Relaxed crystal structures

Ni2SiAs (Pbca), relaxed in r2SCAN:
{"group": "Pbca", "cell": {"a": 5.063, "b": 13.874, "c": 5.991}, "sites": [["Ni", "8c", 0.0101, 0.0573, 0.1974], ["Ni", "8c", 0.017, 0.6676, 0.6966], ["Si", "8c", 0.1812, 0.0581, 0.5705], ["As", "8c", 0.1837, 0.6819, 0.067]]}

SrNi2Si (Pmmn), relaxed in r2SCAN:
{"group": "Pmmn", "origin": 2, "cell": {"a": 3.994, "b": 6.483, "c": 5.671}, "sites": [["Sr", "2a", 0.25, 0.25, 0.1179], ["Ni", "4e", 0.25, 0.0645, 0.6009], ["Si", "2b", 0.25, 0.75, 0.4046]]}

ErNi2B (P6222), relaxed in r2SCAN:
{"group": "P6_222", "cell": {"a": 5.029, "c": 7.141}, "sites": [["Er", "3c", 0.5, 0, 0], ["Ni", "6i", 0.1425, 0.285, 0], ["B", "3d", 0.5, 0, 0.5]]}

ScNi2Ge (P63/mmc), relaxed in r2SCAN:
{"group": "P6_3/mmc", "cell": {"a": 3.995, "c": 8.17}, "sites": [["Sc", "2c", "1/3", "2/3", 0.25], ["Ni", "4f", "1/3", "2/3", 0.5806], ["Ge", "2a", 0, 0, 0]]}

KNi2Si (Pmmn), relaxed in r2SCAN:
{"group": "Pmmn", "origin": 2, "cell": {"a": 3.894, "b": 6.612, "c": 6.213}, "sites": [["K", "2a", 0.25, 0.25, 0.0985], ["Ni", "4e", 0.25, 0.0699, 0.5805], ["Si", "2b", 0.25, 0.75, 0.4212]]}

ErNi2B (Pnma), relaxed in r2SCAN:
{"group": "Pnma", "cell": {"a": 6.566, "b": 6.195, "c": 4.865}, "sites": [["Er", "4c", 0.0272, 0.25, 0.1232], ["Ni", "8d", 0.1685, 0.0568, 0.6019], ["B", "4c", 0.3745, 0.25, 0.8721]]}

ScNi2Ge (Fm-3m), relaxed in r2SCAN:
{"group": "Fm-3m", "cell": {"a": 5.97}, "sites": [["Ni", "8c", 0.25, 0.25, 0.25], ["Sc", "4a", 0, 0, 0], ["Ge", "4b", 0.5, 0.5, 0.5]]}

Ni2InGe (Pbcm), relaxed in r2SCAN:
{"group": "Pbcm", "cell": {"a": 7.025, "b": 6.842, "c": 5.039}, "sites": [["Ni", "4c", 0.0789, 0.25, 0], ["Ni", "4c", 0.678, 0.25, 0], ["In", "4d", 0.3818, 0.0914, 0.25], ["Ge", "4d", 0.1277, 0.5404, 0.25]]}

Ni2InGe (P21/c), relaxed in r2SCAN:
{"group": "P2_1/c", "cell": {"a": 6.92, "b": 6.154, "c": 5.56, "beta": 90.09}, "sites": [["Ni", "4e", 0.0857, 0.1939, 0.0076], ["Ni", "4e", 0.3142, 0.7044, 0.4894], ["In", "4e", 0.388, 0.1092, 0.2864], ["Ge", "4e", 0.119, 0.5479, 0.1891]]}
